Relaxed structures from a DFT study of these cases:
- a layer of atomic O on the Cu(111) surface; 15.8 O atoms/nm²
- subsurface interstitial O under the Cu(111) surface

They can include metastable forms, forms that only their symmetry keeps from distorting, and reference structures, such as a clean host or a free molecule. Many lattices were held, and may come from another functional. Learned potentials proposed many of the starting structures, and made any amorphous part.

A slab (54 Cu and 8 O atoms), relaxed in rev-vdW-DF2 with the first 18 atoms held:
62
Lattice="7.6515 0 0 -3.8258 6.6264 0 0 0 23.9" pbc="T T F"
Cu 0 0 5.5
Cu 2.55 0 5.5
Cu 5.101 0 5.5
Cu -1.275 2.209 5.5
Cu 1.275 2.209 5.5
Cu 3.826 2.209 5.5
Cu -2.55 4.418 5.5
Cu 0 4.418 5.5
Cu 2.55 4.418 5.5
Cu 0 1.472 7.583
Cu 2.551 1.472 7.583
Cu 5.101 1.472 7.583
Cu -1.275 3.681 7.583
Cu 1.275 3.681 7.583
Cu 3.826 3.681 7.583
Cu -2.551 5.89 7.583
Cu 0 5.89 7.583
Cu 2.55 5.89 7.583
Cu 1.276 0.737 9.665
Cu 3.826 0.736 9.657
Cu 6.376 0.736 9.657
Cu 0.001 2.945 9.665
Cu 2.55 2.944 9.665
Cu 5.101 2.947 9.666
Cu -1.276 5.152 9.666
Cu 1.275 5.153 9.658
Cu 3.828 5.151 9.666
Cu 1.276 6.625 11.737
Cu 0.002 0 11.755
Cu 2.552 0.001 11.756
Cu -1.273 2.208 11.756
Cu 1.277 2.208 11.756
Cu 3.825 2.207 11.756
Cu -2.549 4.416 11.773
Cu 0.002 4.415 11.757
Cu 2.55 4.414 11.756
Cu 0.016 1.479 13.847
Cu 2.539 1.479 13.849
Cu 5.103 1.472 13.816
Cu 1.277 3.663 13.849
Cu 0.002 5.888 13.816
Cu 2.553 5.887 13.815
Cu -1.265 3.675 13.852
Cu 3.821 3.675 13.851
Cu -2.548 5.896 13.85
Cu 3.89 0.7 15.877
Cu 6.32 0.699 15.876
Cu 5.106 2.924 15.948
Cu -1.255 5.161 15.947
Cu 1.28 5.221 15.876
Cu 3.815 5.161 15.947
Cu 1.279 0.727 16.011
Cu -0.006 2.949 16.014
Cu 2.562 2.949 16.013
O 2.687 0.023 17.12
O 7.522 0.024 17.121
O 3.875 2.08 17.121
O 6.334 2.076 17.123
O -2.545 4.416 17.106
O 0.094 4.522 17.123
O 2.467 4.519 17.122
O 1.279 2.208 17.161

A slab (54 Cu and 8 O atoms), relaxed in rev-vdW-DF2 with the first 18 atoms held:
62
Lattice="7.6515 0 0 -3.8258 6.6264 0 0 0 23.9" pbc="T T F"
Cu 0 0 5.5
Cu 2.55 0 5.5
Cu 5.101 0 5.5
Cu -1.275 2.209 5.5
Cu 1.275 2.209 5.5
Cu 3.826 2.209 5.5
Cu -2.55 4.418 5.5
Cu 0 4.418 5.5
Cu 2.55 4.418 5.5
Cu 0 1.472 7.583
Cu 2.551 1.472 7.583
Cu 5.101 1.472 7.583
Cu -1.275 3.681 7.583
Cu 1.275 3.681 7.583
Cu 3.826 3.681 7.583
Cu -2.551 5.89 7.583
Cu 0 5.89 7.583
Cu 2.55 5.89 7.583
Cu 1.277 0.736 9.661
Cu 3.826 0.735 9.674
Cu 6.374 0.736 9.661
Cu 0 2.947 9.661
Cu 2.553 2.947 9.66
Cu 5.098 2.947 9.66
Cu -1.273 5.154 9.674
Cu 1.273 5.154 9.674
Cu 3.826 5.15 9.661
Cu 1.28 2.212 11.743
Cu 6.371 2.212 11.743
Cu 3.825 6.621 11.743
Cu 3.825 2.212 11.759
Cu 0 4.419 11.774
Cu 2.553 4.415 11.759
Cu 5.098 4.415 11.759
Cu -1.273 6.625 11.774
Cu 1.273 6.625 11.774
Cu -0.001 1.472 13.786
Cu 2.563 1.477 13.841
Cu 5.088 1.477 13.842
Cu -1.287 3.689 13.842
Cu 1.285 3.689 13.841
Cu -2.549 5.876 13.841
Cu 2.548 5.876 13.841
Cu 3.825 3.679 13.858
Cu -0.001 5.889 13.901
Cu 1.231 0.756 15.873
Cu 6.419 0.756 15.873
Cu -0.001 2.891 15.873
Cu 2.532 2.93 15.993
Cu 5.118 2.929 15.995
Cu 3.824 5.168 15.994
Cu 3.825 0.749 16.085
Cu -1.291 5.141 16.081
Cu 1.288 5.142 16.082
O 2.387 1.438 17.171
O 5.263 1.435 17.172
O -1.167 3.554 17.172
O 1.167 3.553 17.171
O 3.825 3.676 17.158
O -0.002 5.885 17.223
O -2.606 6.04 17.171
O 2.603 6.04 17.171

A slab (54 Cu and 8 O atoms), relaxed in rev-vdW-DF2 with the first 18 atoms held:
62
Lattice="7.6515 0 0 -3.8258 6.6264 0 0 0 23.9" pbc="T T F"
Cu 0 0 5.5
Cu 2.55 0 5.5
Cu 5.101 0 5.5
Cu -1.275 2.209 5.5
Cu 1.275 2.209 5.5
Cu 3.826 2.209 5.5
Cu -2.55 4.418 5.5
Cu 0 4.418 5.5
Cu 2.55 4.418 5.5
Cu 0 1.472 7.583
Cu 2.551 1.472 7.583
Cu 5.101 1.472 7.583
Cu -1.275 3.681 7.583
Cu 1.275 3.681 7.583
Cu 3.826 3.681 7.583
Cu -2.551 5.89 7.583
Cu 0 5.89 7.583
Cu 2.55 5.89 7.583
Cu 3.827 0.734 9.648
Cu 1.272 0.741 9.675
Cu 6.377 0.741 9.672
Cu 0.003 2.95 9.675
Cu 2.543 2.946 9.676
Cu 5.107 2.94 9.657
Cu -1.274 5.147 9.675
Cu 1.273 5.147 9.669
Cu 3.825 5.154 9.67
Cu 2.567 0.003 11.732
Cu 3.812 2.215 11.716
Cu 5.095 4.38 11.735
Cu 1.271 6.603 11.724
Cu 7.638 0.021 11.761
Cu -1.23 2.233 11.752
Cu 1.256 2.208 11.794
Cu -0.008 4.428 11.797
Cu 2.556 4.418 11.757
Cu 5.141 1.516 13.639
Cu -2.577 5.848 13.684
Cu 2.528 1.463 13.823
Cu 1.237 3.654 13.846
Cu 2.574 5.911 13.826
Cu -1.28 3.643 13.912
Cu 3.854 3.621 13.895
Cu 0.025 5.931 13.88
Cu 0.027 1.468 14.046
O 2.497 4.415 15.143
O 4.97 0.412 15.237
O -1.258 5.184 15.252
Cu 1.465 0.022 15.903
O -0.085 1.14 16.009
Cu 4.971 2.162 16.018
Cu 2.531 2.821 16.102
Cu 2.252 6.596 16.726
Cu -0.823 4.521 17.009
O 5.191 3.505 17.198
O 2.309 1.377 17.254
Cu 3.755 0.241 17.539
Cu 0.466 2.271 17.495
Cu 3.995 4.71 17.738
Cu 1.351 4.963 18.359
O 2.868 5.977 18.377
O 0.016 3.762 18.499

A slab (54 Cu and 8 O atoms), relaxed in rev-vdW-DF2 with the first 18 atoms held:
62
Lattice="7.6515 0 0 -3.8258 6.6264 0 0 0 23.9" pbc="T T F"
Cu 0 0 5.5
Cu 2.55 0 5.5
Cu 5.101 0 5.5
Cu -1.275 2.209 5.5
Cu 1.275 2.209 5.5
Cu 3.826 2.209 5.5
Cu -2.55 4.418 5.5
Cu 0 4.418 5.5
Cu 2.55 4.418 5.5
Cu 0 1.472 7.583
Cu 2.551 1.472 7.583
Cu 5.101 1.472 7.583
Cu -1.275 3.681 7.583
Cu 1.275 3.681 7.583
Cu 3.826 3.681 7.583
Cu -2.551 5.89 7.583
Cu 0 5.89 7.583
Cu 2.55 5.89 7.583
Cu 1.276 0.74 9.668
Cu 3.827 0.736 9.666
Cu 6.375 0.737 9.666
Cu 0.003 2.945 9.668
Cu 2.549 2.944 9.667
Cu 5.101 2.945 9.659
Cu -1.274 5.154 9.659
Cu 1.275 5.155 9.666
Cu 3.826 5.154 9.659
Cu -2.549 4.419 11.74
Cu 0 0.002 11.758
Cu 2.554 0.002 11.758
Cu 5.102 0.002 11.757
Cu -1.275 2.21 11.758
Cu 1.277 2.212 11.778
Cu 3.828 2.209 11.758
Cu 0.002 4.421 11.759
Cu 2.55 4.42 11.758
Cu -1.273 3.684 13.819
Cu 3.826 3.684 13.819
Cu -2.549 5.895 13.819
Cu 2.538 5.9 13.849
Cu -0.005 1.474 13.858
Cu 2.559 1.473 13.858
Cu 5.102 1.46 13.85
Cu 1.277 3.693 13.859
Cu 0.016 5.902 13.851
Cu 5.101 3.02 15.881
Cu -1.336 5.123 15.88
Cu 3.888 5.123 15.881
Cu 1.276 0.723 15.956
Cu 3.817 0.746 16.019
Cu 6.385 0.745 16.012
Cu -0.018 2.961 15.959
Cu 2.568 2.96 15.958
Cu 1.275 5.147 16.015
O 1.275 2.214 17.11
O 3.92 2.317 17.13
O 6.283 2.315 17.129
O -0.137 4.453 17.131
O 2.687 4.451 17.129
O -1.319 6.497 17.129
O 3.87 6.501 17.127
O 5.103 0.003 17.159

A slab (54 Cu and 8 O atoms), relaxed in rev-vdW-DF2 with the first 18 atoms held:
62
Lattice="7.6515 0 0 -3.8258 6.6264 0 0 0 23.9" pbc="T T F"
Cu 0 0 5.5
Cu 2.55 0 5.5
Cu 5.101 0 5.5
Cu -1.275 2.209 5.5
Cu 1.275 2.209 5.5
Cu 3.826 2.209 5.5
Cu -2.55 4.418 5.5
Cu 0 4.418 5.5
Cu 2.55 4.418 5.5
Cu 0 1.472 7.583
Cu 2.551 1.472 7.583
Cu 5.101 1.472 7.583
Cu -1.275 3.681 7.583
Cu 1.275 3.681 7.583
Cu 3.826 3.681 7.583
Cu -2.551 5.89 7.583
Cu 0 5.89 7.583
Cu 2.55 5.89 7.583
Cu 1.272 0.738 9.667
Cu 3.829 0.734 9.667
Cu 6.377 0.728 9.658
Cu 0.008 2.936 9.65
Cu 2.549 2.943 9.685
Cu 5.096 2.946 9.659
Cu -1.273 5.154 9.665
Cu 1.281 5.157 9.654
Cu 3.827 5.153 9.684
Cu 2.546 0.014 11.739
Cu -1.266 2.193 11.711
Cu 0.027 4.408 11.701
Cu 5.084 4.407 11.738
Cu 1.282 6.614 11.738
Cu 7.643 0.011 11.77
Cu 1.277 2.199 11.79
Cu 3.824 2.226 11.764
Cu 2.571 4.42 11.782
Cu -1.299 3.691 13.673
Cu 5.089 1.454 13.772
Cu 1.3 3.774 13.8
Cu -2.568 5.91 13.793
Cu -0.003 5.882 13.768
Cu -0.013 1.371 13.931
Cu 2.6 1.376 13.881
Cu 2.521 5.911 13.905
Cu 4.169 3.91 14.777
O 2.588 2.911 15.032
O -0.056 2.987 15.139
Cu -1.421 4.98 15.766
Cu 4.558 0.24 15.895
Cu 5.997 2.35 15.899
Cu 3.795 6.112 16.039
Cu 1.535 2.217 16.424
O -0.263 5.671 17.165
O 0.473 0.933 17.332
O 5.044 1.658 17.396
Cu 4.138 3.275 17.405
O 3.259 4.86 17.408
Cu 1.431 4.963 17.481
Cu 2.054 0.025 17.58
Cu -0.952 1.976 18.283
O 1.422 3.246 18.409
O 0.347 2.919 19.199

A slab (54 Cu and 8 O atoms), relaxed in rev-vdW-DF2 with the first 18 atoms held:
62
Lattice="7.6515 0 0 -3.8258 6.6264 0 0 0 23.9" pbc="T T F"
Cu 0 0 5.5
Cu 2.55 0 5.5
Cu 5.101 0 5.5
Cu -1.275 2.209 5.5
Cu 1.275 2.209 5.5
Cu 3.826 2.209 5.5
Cu -2.55 4.418 5.5
Cu 0 4.418 5.5
Cu 2.55 4.418 5.5
Cu 0 1.472 7.583
Cu 2.551 1.472 7.583
Cu 5.101 1.472 7.583
Cu -1.275 3.681 7.583
Cu 1.275 3.681 7.583
Cu 3.826 3.681 7.583
Cu -2.551 5.89 7.583
Cu 0 5.89 7.583
Cu 2.55 5.89 7.583
Cu 1.274 0.737 9.659
Cu 3.83 0.74 9.663
Cu 6.374 0.739 9.666
Cu -0.007 2.945 9.671
Cu 2.557 2.946 9.675
Cu 5.101 2.941 9.671
Cu -1.272 5.154 9.653
Cu 1.275 5.151 9.67
Cu 3.823 5.155 9.659
Cu -0.001 0.006 11.739
Cu 2.552 0.005 11.727
Cu 5.103 0.005 11.738
Cu 1.271 2.217 11.746
Cu -2.548 4.423 11.732
Cu 3.844 2.21 11.779
Cu 6.361 2.203 11.784
Cu -0.007 4.409 11.753
Cu 2.558 4.414 11.764
Cu 2.539 1.499 13.817
Cu -1.293 3.671 13.846
Cu -2.554 5.925 13.79
Cu -0.044 5.876 13.771
Cu 2.599 5.888 13.806
Cu 0.002 1.49 13.857
Cu 5.088 1.496 13.949
Cu 1.291 3.687 13.877
Cu 3.861 3.684 13.853
O 1.243 6.499 15.095
Cu -1.264 5.181 15.808
Cu 3.882 5.22 15.849
Cu 1.258 0.742 15.899
Cu 2.675 3.045 15.927
Cu -0.04 3.115 15.911
Cu 5.126 2.993 16.089
Cu 1.111 5.435 16.723
O 1.294 2.351 16.924
O -1.475 6.408 17.141
O 3.821 2.425 17.291
Cu 6.714 0.857 17.365
O -1.203 2.636 17.355
O 2.903 5.688 17.356
Cu 3.642 0.801 18.052
O 0.543 4.889 18.452
O 0.317 6.016 19.138

A slab (54 Cu and 8 O atoms), relaxed in rev-vdW-DF2 with the first 18 atoms held:
62
Lattice="7.6515 0 0 -3.8258 6.6264 0 0 0 23.9" pbc="T T F"
Cu 0 0 5.5
Cu 2.55 0 5.5
Cu 5.101 0 5.5
Cu -1.275 2.209 5.5
Cu 1.275 2.209 5.5
Cu 3.826 2.209 5.5
Cu -2.55 4.418 5.5
Cu 0 4.418 5.5
Cu 2.55 4.418 5.5
Cu 0 1.472 7.583
Cu 2.551 1.472 7.583
Cu 5.101 1.472 7.583
Cu -1.275 3.681 7.583
Cu 1.275 3.681 7.583
Cu 3.826 3.681 7.583
Cu -2.551 5.89 7.583
Cu 0 5.89 7.583
Cu 2.55 5.89 7.583
Cu 3.827 5.16 9.648
Cu 1.281 0.733 9.676
Cu 3.825 0.725 9.676
Cu 6.371 0.737 9.69
Cu 0 2.945 9.673
Cu 2.544 2.939 9.653
Cu 5.103 2.94 9.659
Cu -1.261 5.162 9.667
Cu 1.268 5.162 9.668
Cu 3.817 2.182 11.713
Cu -2.518 4.437 11.7
Cu 2.546 4.431 11.684
Cu -0.002 0.006 11.756
Cu 2.559 -0.001 11.818
Cu 5.085 0.005 11.804
Cu 1.267 2.189 11.757
Cu 6.362 2.224 11.779
Cu 0.001 4.42 11.766
Cu 3.811 3.718 13.604
Cu 1.3 3.683 13.734
Cu -2.568 5.936 13.822
Cu 2.524 5.901 13.815
Cu 5.093 1.379 13.911
Cu -0.045 1.474 13.856
Cu 2.54 1.45 13.88
Cu -1.194 3.716 13.866
Cu 0.014 5.891 13.961
O 4.992 2.993 14.954
O 1.888 2.737 15.51
O -0.396 4.783 15.581
O 4.084 5.776 15.593
Cu 2.866 4.332 15.809
Cu 0.117 2.835 16.244
Cu 6.968 0.553 16.43
Cu -1.966 5.803 16.627
Cu 2.675 1.487 16.658
Cu 4.785 3.121 16.819
Cu 0.868 5.496 16.788
O 6.414 2.108 17.274
O 3.193 0.037 17.673
O 2.161 6.069 18.018
Cu 4.808 1.083 18.348
Cu 3.012 4.434 18.324
O 4.053 2.93 18.527

A slab (54 Cu and 8 O atoms), relaxed in rev-vdW-DF2 with the first 18 atoms held:
62
Lattice="7.6515 0 0 -3.8258 6.6264 0 0 0 23.9" pbc="T T F"
Cu 0 0 5.5
Cu 2.55 0 5.5
Cu 5.101 0 5.5
Cu -1.275 2.209 5.5
Cu 1.275 2.209 5.5
Cu 3.826 2.209 5.5
Cu -2.55 4.418 5.5
Cu 0 4.418 5.5
Cu 2.55 4.418 5.5
Cu 0 1.472 7.583
Cu 2.551 1.472 7.583
Cu 5.101 1.472 7.583
Cu -1.275 3.681 7.583
Cu 1.275 3.681 7.583
Cu 3.826 3.681 7.583
Cu -2.551 5.89 7.583
Cu 0 5.89 7.583
Cu 2.55 5.89 7.583
Cu 0.004 2.932 9.645
Cu 1.283 0.726 9.707
Cu 3.811 0.731 9.693
Cu 6.381 0.748 9.661
Cu 5.092 2.933 9.652
Cu 2.542 2.953 9.662
Cu -1.279 5.156 9.673
Cu 1.277 5.169 9.652
Cu 3.819 5.167 9.653
Cu 5.105 0.044 11.75
Cu -1.291 2.249 11.737
Cu 0.053 4.413 11.669
Cu 2.545 4.442 11.747
Cu 5.044 4.416 11.685
Cu 0 0.001 11.776
Cu 1.277 2.206 11.757
Cu 3.791 2.212 11.75
Cu -1.264 6.562 11.823
Cu -1.24 3.944 13.683
Cu -0.106 1.579 13.768
Cu 1.277 3.622 13.824
Cu 3.832 3.694 13.843
Cu 2.511 5.992 13.78
Cu 2.504 1.46 13.85
Cu 5.079 1.642 13.857
O -1.041 6.022 13.871
Cu -2.736 5.696 14.823
O 1.423 5.054 15.07
Cu 0.126 6.463 15.343
O -0.026 0.55 15.419
Cu 5.443 3.484 15.831
Cu 3.451 2.121 16.042
Cu 0.958 2.001 16.104
Cu 3.13 4.55 16.086
O -0.921 2.603 16.922
O 4.422 0.723 16.993
O 2.121 3.004 17.133
Cu 6.415 0.773 17.192
O 2.741 5.653 17.777
Cu 1.185 4.506 17.881
Cu -0.464 6.349 18.089
Cu -1.161 3.9 18.167
Cu 4.447 5.491 18.36
O -1.569 5.375 19.164

A slab (54 Cu and 8 O atoms), relaxed in rev-vdW-DF2 with the first 18 atoms held:
62
Lattice="7.6515 0 0 -3.8258 6.6264 0 0 0 23.9" pbc="T T F"
Cu 0 0 5.5
Cu 2.55 0 5.5
Cu 5.101 0 5.5
Cu -1.275 2.209 5.5
Cu 1.275 2.209 5.5
Cu 3.826 2.209 5.5
Cu -2.55 4.418 5.5
Cu 0 4.418 5.5
Cu 2.55 4.418 5.5
Cu 0 1.472 7.583
Cu 2.551 1.472 7.583
Cu 5.101 1.472 7.583
Cu -1.275 3.681 7.583
Cu 1.275 3.681 7.583
Cu 3.826 3.681 7.583
Cu -2.551 5.89 7.583
Cu 0 5.89 7.583
Cu 2.55 5.89 7.583
Cu 3.828 5.152 9.65
Cu 1.289 0.742 9.661
Cu 3.828 0.735 9.673
Cu 6.366 0.742 9.656
Cu 0.003 2.944 9.681
Cu 2.551 2.929 9.661
Cu 5.102 2.939 9.659
Cu -1.269 5.156 9.659
Cu 1.265 5.159 9.656
Cu 0.006 0.133 11.681
Cu 2.442 4.349 11.681
Cu -2.453 4.363 11.695
Cu 2.571 0.005 11.789
Cu 5.093 0.005 11.773
Cu 1.282 2.207 11.807
Cu 3.833 2.191 11.789
Cu 6.373 2.21 11.795
Cu -0.001 4.421 11.795
O 3.79 5.177 12.873
Cu 5.124 1.448 13.906
Cu 0.025 1.484 13.942
Cu 2.565 1.467 13.919
Cu -1.236 3.658 13.909
Cu 1.279 3.655 13.942
Cu 0.034 5.882 13.907
Cu 3.851 3.548 14.012
Cu -2.42 5.94 14.012
Cu 2.469 5.94 14.088
Cu 3.936 0.67 16.041
Cu 5.155 2.977 16.015
Cu -1.277 5.089 16.015
Cu 1.313 0.691 16.107
Cu 6.336 0.691 16.1
Cu 0.015 2.936 16.12
Cu 2.609 2.934 16.105
Cu 3.949 5.082 16.078
Cu 1.295 5.209 16.098
O 1.323 2.181 17.224
O 3.988 2.154 17.203
O 6.292 2.183 17.242
O -0.02 4.502 17.241
O 2.625 4.497 17.225
O -1.148 6.51 17.204
O 3.793 6.521 17.225

A slab (54 Cu and 8 O atoms), relaxed in rev-vdW-DF2 with the first 18 atoms held:
62
Lattice="7.6515 0 0 -3.8258 6.6264 0 0 0 23.9" pbc="T T F"
Cu 0 0 5.5
Cu 2.55 0 5.5
Cu 5.101 0 5.5
Cu -1.275 2.209 5.5
Cu 1.275 2.209 5.5
Cu 3.826 2.209 5.5
Cu -2.55 4.418 5.5
Cu 0 4.418 5.5
Cu 2.55 4.418 5.5
Cu 0 1.472 7.583
Cu 2.551 1.472 7.583
Cu 5.101 1.472 7.583
Cu -1.275 3.681 7.583
Cu 1.275 3.681 7.583
Cu 3.826 3.681 7.583
Cu -2.551 5.89 7.583
Cu 0 5.89 7.583
Cu 2.55 5.89 7.583
Cu 1.271 0.739 9.645
Cu 2.564 2.943 9.644
Cu 3.822 0.73 9.663
Cu 6.379 0.75 9.672
Cu 5.098 2.947 9.701
Cu -0.014 2.963 9.665
Cu -1.267 5.145 9.676
Cu 1.276 5.148 9.669
Cu 3.842 5.153 9.659
Cu 2.489 0.001 11.721
Cu 5.113 0.002 11.717
Cu 1.278 2.223 11.668
Cu 3.814 2.165 11.734
Cu 2.598 4.401 11.706
Cu 3.828 6.618 11.735
Cu -1.267 2.242 11.798
Cu -2.507 4.429 11.808
Cu 0.013 4.451 11.813
Cu 0.147 1.475 13.718
Cu 1.393 3.628 13.731
O 3.442 1.558 13.824
Cu 3.949 3.587 13.788
Cu 2.493 5.843 13.771
Cu -0.113 6.105 13.807
Cu 5.387 1.468 14
Cu -1.098 3.752 14.022
Cu -2.66 5.838 13.984
Cu 2.211 1.337 15.258
Cu 0.737 4.843 15.734
Cu 6.934 0.569 15.813
Cu 3.285 4.717 15.793
O -0.925 3.781 16.114
Cu 4.93 2.965 16.17
O 3.061 2.827 16.433
Cu -1.763 5.476 16.378
O 1.12 0.489 16.557
O 5.829 1.51 17.15
O 1.997 5.338 17.176
Cu 4.605 0.223 17.701
Cu -0.356 2.627 17.735
Cu 1.868 3.638 17.927
O -0.779 5.983 18.11
Cu 1.983 0.801 18.395
O 1.076 2.291 18.885

A slab (54 Cu and 8 O atoms), relaxed in rev-vdW-DF2 with the first 18 atoms held:
62
Lattice="7.6515 0 0 -3.8258 6.6264 0 0 0 23.9" pbc="T T F"
Cu 0 0 5.5
Cu 2.55 0 5.5
Cu 5.101 0 5.5
Cu -1.275 2.209 5.5
Cu 1.275 2.209 5.5
Cu 3.826 2.209 5.5
Cu -2.55 4.418 5.5
Cu 0 4.418 5.5
Cu 2.55 4.418 5.5
Cu 0 1.472 7.583
Cu 2.551 1.472 7.583
Cu 5.101 1.472 7.583
Cu -1.275 3.681 7.583
Cu 1.275 3.681 7.583
Cu 3.826 3.681 7.583
Cu -2.551 5.89 7.583
Cu 0 5.89 7.583
Cu 2.55 5.89 7.583
Cu 1.276 0.728 9.662
Cu 3.824 0.738 9.674
Cu 6.378 0.727 9.66
Cu -0.002 2.948 9.653
Cu 2.559 2.951 9.662
Cu 5.092 2.955 9.659
Cu -1.286 5.157 9.66
Cu 1.285 5.158 9.66
Cu 3.827 5.153 9.677
Cu 6.274 2.148 11.69
Cu 1.372 2.153 11.685
Cu 0.002 4.537 11.691
Cu 3.826 2.212 11.795
Cu 2.566 4.425 11.795
Cu 5.095 4.422 11.792
Cu -1.276 6.626 11.795
Cu 1.28 6.624 11.777
Cu 3.828 6.61 11.794
O -0.01 2.95 12.899
Cu 5.095 1.447 13.915
Cu 2.569 1.464 13.927
Cu 3.837 3.672 13.909
Cu -2.537 5.886 13.909
Cu 0.019 5.909 13.914
Cu 2.545 5.893 13.909
Cu 0.034 1.343 14.055
Cu -1.359 3.73 14.066
Cu 1.404 3.716 14.053
Cu 3.895 0.699 16.039
Cu 6.312 0.691 16.047
Cu 3.899 5.115 16.009
Cu 1.283 5.234 16.045
Cu 1.284 0.702 16.117
Cu 2.587 2.959 16.116
Cu 5.095 3.009 16.052
Cu -1.332 5.13 16.052
Cu -0.02 2.959 16.243
O 3.939 2.173 17.225
O 6.233 2.151 17.244
O 2.606 4.545 17.213
O -0.02 4.575 17.244
O -1.185 6.549 17.224
O 3.747 6.518 17.214
O 1.319 2.187 17.255

A slab (54 Cu and 8 O atoms), relaxed in rev-vdW-DF2 with the first 18 atoms held:
62
Lattice="7.6515 0 0 -3.8258 6.6264 0 0 0 23.9" pbc="T T F"
Cu 0 0 5.5
Cu 2.55 0 5.5
Cu 5.101 0 5.5
Cu -1.275 2.209 5.5
Cu 1.275 2.209 5.5
Cu 3.826 2.209 5.5
Cu -2.55 4.418 5.5
Cu 0 4.418 5.5
Cu 2.55 4.418 5.5
Cu 0 1.472 7.583
Cu 2.551 1.472 7.583
Cu 5.101 1.472 7.583
Cu -1.275 3.681 7.583
Cu 1.275 3.681 7.583
Cu 3.826 3.681 7.583
Cu -2.551 5.89 7.583
Cu 0 5.89 7.583
Cu 2.55 5.89 7.583
Cu 1.28 0.733 9.661
Cu 3.823 0.736 9.685
Cu 6.373 0.738 9.651
Cu 2.552 2.939 9.652
Cu 5.099 2.947 9.678
Cu 0.001 2.95 9.685
Cu 3.828 5.145 9.652
Cu -1.273 5.153 9.682
Cu 1.268 5.151 9.664
Cu 1.301 2.198 11.74
Cu 6.36 2.209 11.736
Cu 2.539 4.398 11.714
Cu 3.832 6.603 11.705
Cu 2.551 0.006 11.795
Cu 3.82 2.2 11.769
Cu -2.544 4.433 11.766
Cu -0.008 4.431 11.786
Cu 1.272 6.621 11.75
Cu -0.053 1.447 13.682
Cu 2.518 5.857 13.731
Cu 1.237 3.656 13.814
Cu 3.822 3.686 13.768
Cu 5.15 1.521 13.85
Cu 2.592 1.56 13.929
Cu -1.282 3.677 13.871
Cu -0.005 5.805 13.909
Cu -2.529 5.889 13.879
O 3.984 0.654 15.157
O 1.174 0.98 15.252
O 3.333 5.349 15.49
Cu 5.686 0.207 16.044
Cu -0.123 2.194 15.958
Cu 4.86 4.388 15.981
Cu 2.154 4.138 16.204
Cu 1.944 0.147 16.734
O -1.43 3.383 16.683
O 1.089 3.171 17.347
Cu -0.145 4.551 17.705
O 5.975 0.706 17.854
Cu 5.189 2.524 17.967
Cu 2.531 2.519 18.25
O -1.193 5.95 18.222
Cu 4.271 0.159 18.356
O 3.943 1.891 19.157
